Relaxed crystal structures

MnRuGa (I-4m2), relaxed in r2SCAN:
{"group": "I-4m2", "cell": {"a": 4.185, "c": 5.634}, "sites": [["Mn", "2a", 0, 0, 0], ["Ru", "2c", 0, 0.5, 0.25], ["Ga", "2b", 0, 0, 0.5]]}

Mn4ZnGa3 (C2), relaxed in r2SCAN:
{"group": "C2", "cell": {"a": 9.309, "b": 5.52, "c": 5.498, "beta": 124.93}, "sites": [["Mn", "2a", 0, 0, 0], ["Mn", "2b", 0, 0.9947, 0.5], ["Mn", "4c", 0.2404, 0.2375, 0.4912], ["Zn", "2a", 0, 0.5128, 0], ["Ga", "2b", 0, 0.5184, 0.5], ["Ga", "4c", 0.2464, 0.2582, 0.9947]]}

MnIr2Ga2 (P-3m1), relaxed in r2SCAN:
{"group": "P-3m1", "cell": {"a": 4.233, "c": 5.07}, "sites": [["Mn", "1a", 0, 0, 0], ["Ir", "2d", "1/3", "2/3", 0.1556], ["Ga", "2d", "1/3", "2/3", 0.6466]]}

MnCoGa (I-4m2), relaxed in r2SCAN:
{"group": "I-4m2", "cell": {"a": 3.865, "c": 5.803}, "sites": [["Mn", "2a", 0, 0, 0], ["Co", "2c", 0, 0.5, 0.25], ["Ga", "2b", 0, 0, 0.5]]}
